Relaxed structures: Fm-3m Li2Te(110) on Pm-3m Ca3PN(110)

1 cell of Li2Te(110) on 1 of Ca3PN(110), with [1-10] along [001]; the film is strained by +2.5% and +2.5% in the plane and −1.1% along its normal. The learned potential PET-MAD placed the film on the substrate, for up to three pairs of terminations. DFT then relaxed up to 6 Å on each side of the interface, with the rest of the substrate held and the rest of the film rigid, and the same atoms of each slab alone.

The interface (21 Ca, 16 Li, 7 N, 7 P and 8 Te atoms), relaxed in r2SCAN+rVV10:
59
Lattice="4.6974 0 0 0 6.6432 0 0 0 53.76" pbc="T T F"
Ca 2.343 5.434 7.254
Ca 4.695 3.083 8.289
N 2.345 3.471 8.314
P 4.69 6.525 8.6
Ca 2.348 1.42 9.777
Ca 2.348 4.696 10.281
Ca 0 0.044 11.681
P 4.691 3.273 11.743
N 2.346 6.624 11.67
Ca 2.349 1.661 13.324
Ca 2.349 4.982 13.324
P 0 0 14.985
Ca 0 3.322 14.985
N 2.349 3.322 14.985
Ca 2.349 1.661 16.646
Ca 2.349 4.982 16.646
Ca 0 0 18.307
N 2.349 0 18.307
P 0 3.322 18.307
Ca 2.349 1.661 19.968
Ca 2.349 4.982 19.968
P 0 0 21.628
Ca 0 3.322 21.628
N 2.349 3.322 21.628
Ca 2.349 1.661 23.289
Ca 2.349 4.982 23.289
Ca 4.697 0.048 24.942
P 4.697 3.295 24.864
N 2.348 6.596 24.985
Ca 2.348 4.644 26.33
Ca 2.348 1.274 26.925
Ca 4.696 3.182 28.059
N 2.347 3.3 28.201
P 4.696 6.537 28.212
Ca 2.347 5.097 29.64
Li 2.348 2.287 29.896
Li 0.001 0.615 30.638
Te 4.695 3.347 31.126
Te 2.34 0.103 32.862
Li 4.688 5.102 33.109
Li 4.687 1.742 33.237
Li 2.34 1.811 35.343
Te 4.687 3.461 35.343
Li 2.337 5.112 35.341
Te 2.338 0.14 37.61
Li 4.686 1.791 37.609
Li 4.688 5.132 37.611
Li 2.34 1.811 39.878
Te 4.687 3.461 39.877
Li 2.337 5.112 39.876
Te 2.338 0.14 42.145
Li 4.686 1.791 42.144
Li 4.688 5.132 42.145
Li 2.341 1.797 44.404
Te 4.69 3.461 44.434
Li 2.337 5.125 44.403
Li 4.694 1.558 46.458
Li 4.696 5.361 46.461
Te 2.346 0.139 46.618

The strained slab of Fm-3m Li2Te(110) alone (16 Li and 8 Te atoms), relaxed in r2SCAN+rVV10:
24
Lattice="4.6974 0 0 0 6.6432 0 0 0 28.8" pbc="T T F"
Te 4.692 3.487 6.521
Li 2.344 2.062 6.695
Li 2.342 4.908 6.699
Te 2.336 0.166 8.715
Li 4.685 1.828 8.741
Li 4.687 5.146 8.739
Li 2.334 1.835 11.004
Te 4.682 3.486 11.003
Li 2.332 5.137 11.002
Te 2.333 0.164 13.27
Li 4.68 1.815 13.269
Li 4.683 5.157 13.271
Li 2.334 1.835 15.539
Te 4.682 3.486 15.538
Li 2.332 5.137 15.537
Te 2.333 0.164 17.805
Li 4.68 1.815 17.804
Li 4.683 5.157 17.806
Li 2.336 1.821 20.065
Te 4.685 3.486 20.095
Li 2.331 5.149 20.064
Li 4.689 1.582 22.119
Li 4.691 5.386 22.122
Te 2.341 0.164 22.279
